Relaxed crystal structures

Nb3P4 (R-3m), relaxed in r2SCAN+rVV10:
{"group": "R-3m", "cell": {"a": 3.361, "c": 35.563}, "sites": [["Nb", "3a", 0, 0, 0], ["Nb", "6c", 0, 0, 0.0931], ["P", "6c", 0, 0, 0.2875], ["P", "6c", 0, 0, 0.4698]]}

Nb3P4 (C2/m), relaxed in r2SCAN+rVV10:
{"group": "C2/m", "cell": {"a": 8.831, "b": 3.332, "c": 15.294, "beta": 98.8}, "sites": [["Nb", "4i", 0.1073, 0, 0.0819], ["Nb", "4i", 0.4329, 0, 0.2213], ["Nb", "4i", 0.7527, 0, 0.3699], ["P", "4i", 0.3858, 0, 0.0508], ["P", "4i", 0.7101, 0, 0.2013], ["P", "4i", 0.0274, 0, 0.3399], ["P", "4i", 0.3735, 0, 0.4886]]}

Nb3P4 (P21/c), relaxed in r2SCAN+rVV10:
{"group": "P2_1/c", "cell": {"a": 15.221, "b": 4.713, "c": 6.229, "beta": 93.32}, "sites": [["Nb", "4e", 0.0821, 0.6381, 0.0506], ["Nb", "4e", 0.2205, 0.1283, 0.2148], ["Nb", "4e", 0.3687, 0.619, 0.3797], ["P", "4e", 0.0504, 0.1381, 0.1921], ["P", "4e", 0.2006, 0.6273, 0.3498], ["P", "4e", 0.3378, 0.1226, 0.5109], ["P", "4e", 0.4841, 0.6025, 0.6985]]}

NbP2 (P21/c), no spin, relaxed in r2SCAN+rVV10:
{"group": "P2_1/c", "cell": {"a": 7.976, "b": 4.724, "c": 6.094, "beta": 123.19}, "sites": [["Nb", "4e", 0.2004, 0.6268, 0.1767], ["P", "4e", 0.0971, 0.1321, 0.2426], ["P", "4e", 0.4678, 0.5988, 0.6763]]}

NbP (P-6m2), no spin, relaxed in r2SCAN+rVV10:
{"group": "P-6m2", "cell": {"a": 3.324, "c": 3.326}, "sites": [["Nb", "1a", 0, 0, 0], ["P", "1d", "1/3", "2/3", 0.5]]}

Nb3P4 (Cm), relaxed in r2SCAN+rVV10:
{"group": "Cm", "cell": {"a": 8.826, "b": 3.308, "c": 76.494, "beta": 92.37}, "sites": [["Nb", "2a", 0.0915, 0, 0.0162], ["Nb", "2a", 0.392, 0, 0.0431], ["Nb", "2a", 0.6876, 0, 0.0724], ["Nb", "2a", 0.9831, 0, 0.1007], ["Nb", "2a", 0.2789, 0, 0.1292], ["Nb", "2a", 0.5746, 0, 0.1577], ["Nb", "2a", 0.8704, 0, 0.1862], ["Nb", "2a", 0.1662, 0, 0.2147], ["Nb", "2a", 0.462, 0, 0.2433], ["Nb", "2a", 0.7578, 0, 0.2718], ["Nb", "2a", 0.0537, 0, 0.3003], ["Nb", "2a", 0.3496, 0, 0.3288], ["Nb", "2a", 0.6456, 0, 0.3573], ["Nb", "2a", 0.9415, 0, 0.3858], ["Nb", "2a", 0.2376, 0, 0.4143], ["Nb", "2a", 0.5337, 0, 0.4428], ["Nb", "2a", 0.8297, 0, 0.4713], ["Nb", "2a", 0.1258, 0, 0.4999], ["Nb", "2a", 0.4214, 0, 0.5284], ["Nb", "2a", 0.7162, 0, 0.5571], ["Nb", "2a", 1.007, 0, 0.586], ["Nb", "2a", 0.4538, 0, 0.6378], ["Nb", "2a", 0.6197, 0, 0.6723], ["Nb", "2a", 0.0707, 0, 0.724], ["Nb", "2a", 0.2367, 0, 0.7585], ["Nb", "2a", 0.6875, 0, 0.8101], ["Nb", "2a", 0.8534, 0, 0.8447], ["Nb", "2a", 0.3041, 0, 0.8963], ["Nb", "2a", 0.4701, 0, 0.9309], ["Nb", "2a", 0.92, 0, 0.9827], ["P", "2a", 0.3753, 0, 0.0089], ["P", "2a", 0.6755, 0, 0.0396], ["P", "2a", 0.9699, 0, 0.0673], ["P", "2a", 0.2663, 0, 0.096], ["P", "2a", 0.562, 0, 0.1245], ["P", "2a", 0.858, 0, 0.153], ["P", "2a", 0.1539, 0, 0.1815], ["P", "2a", 0.4498, 0, 0.21], ["P", "2a", 0.7456, 0, 0.2385], ["P", "2a", 0.0415, 0, 0.2671], ["P", "2a", 0.3375, 0, 0.2956], ["P", "2a", 0.6334, 0, 0.3241], ["P", "2a", 0.9293, 0, 0.3526], ["P", "2a", 0.2253, 0, 0.3811], ["P", "2a", 0.5213, 0, 0.4096], ["P", "2a", 0.8174, 0, 0.4381], ["P", "2a", 0.1134, 0, 0.4666], ["P", "2a", 0.4092, 0, 0.4952], ["P", "2a", 0.7043, 0, 0.5237], ["P", "2a", 0.9969, 0, 0.5523], ["P", "2a", 0.288, 0, 0.5804], ["P", "2a", 0.6024, 0, 0.6096], ["P", "2a", 0.1711, 0, 0.6464], ["P", "2a", 0.9021, 0, 0.6636], ["P", "2a", 0.8509, 0, 0.6141], ["P", "2a", 0.2216, 0, 0.6959], ["P", "2a", 0.7883, 0, 0.7327], ["P", "2a", 0.519, 0, 0.7498], ["P", "2a", 0.4685, 0, 0.7004], ["P", "2a", 0.8386, 0, 0.782], ["P", "2a", 0.4051, 0, 0.8189], ["P", "2a", 0.1359, 0, 0.836], ["P", "2a", 0.0855, 0, 0.7866], ["P", "2a", 0.4553, 0, 0.8682], ["P", "2a", 0.0215, 0, 0.905], ["P", "2a", 0.7528, 0, 0.9222], ["P", "2a", 0.7023, 0, 0.8728], ["P", "2a", 0.0715, 0, 0.9545], ["P", "2a", 0.6371, 0, 0.9904], ["P", "2a", 0.32, 0, 0.959]]}

Nb3P4 (C2/m), relaxed in r2SCAN+rVV10:
{"group": "I2/m", "cell": {"a": 5.968, "b": 3.4, "c": 12.31, "beta": 88.62}, "sites": [["Nb", "2a", 0, 0, 0], ["Nb", "4i", 0.993, 0, 0.2478], ["P", "4i", 0.3075, 0, 0.3835], ["P", "4i", 0.3384, 0, 0.8763]]}

Nb3P4 (P63/mmc), relaxed in r2SCAN+rVV10:
{"group": "P6_3/mmc", "cell": {"a": 3.356, "c": 23.736}, "sites": [["Nb", "2c", "1/3", "2/3", 0.25], ["Nb", "4f", "1/3", "2/3", 0.1099], ["P", "4e", 0, 0, 0.0448], ["P", "4e", 0, 0, 0.1809]]}

Nb3P4 (C2), relaxed in r2SCAN+rVV10:
{"group": "C2", "cell": {"a": 4.624, "b": 11.735, "c": 4.624, "beta": 91.11}, "sites": [["Nb", "2a", 0, 0, 0], ["Nb", "4c", 0.2449, 0.7571, 0.2407], ["P", "2a", 0, 0.4191, 0], ["P", "2b", 0, 0.9186, 0.5], ["P", "4c", 0.2377, 0.1668, 0.2527]]}

Nb3P4 (Cm), relaxed in r2SCAN+rVV10:
{"group": "Cm", "cell": {"a": 8.825, "b": 3.327, "c": 15.35, "beta": 98.89}, "sites": [["Nb", "2a", 0, 0, 0], ["Nb", "2a", 0.0224, 0, 0.5745], ["Nb", "2a", 0.204, 0, 0.1686], ["Nb", "2a", 0.3465, 0, 0.7177], ["Nb", "2a", 0.6713, 0, 0.8643], ["Nb", "2a", 0.7023, 0, 0.4291], ["P", "2a", 0.0701, 0, 0.7434], ["P", "2a", 0.0831, 0, 0.3109], ["P", "2a", 0.392, 0, 0.8831], ["P", "2a", 0.4273, 0, 0.458], ["P", "2a", 0.4799, 0, 0.13], ["P", "2a", 0.7239, 0, 0.0369], ["P", "2a", 0.7468, 0, 0.5989], ["P", "2a", 0.8298, 0, 0.2883]]}
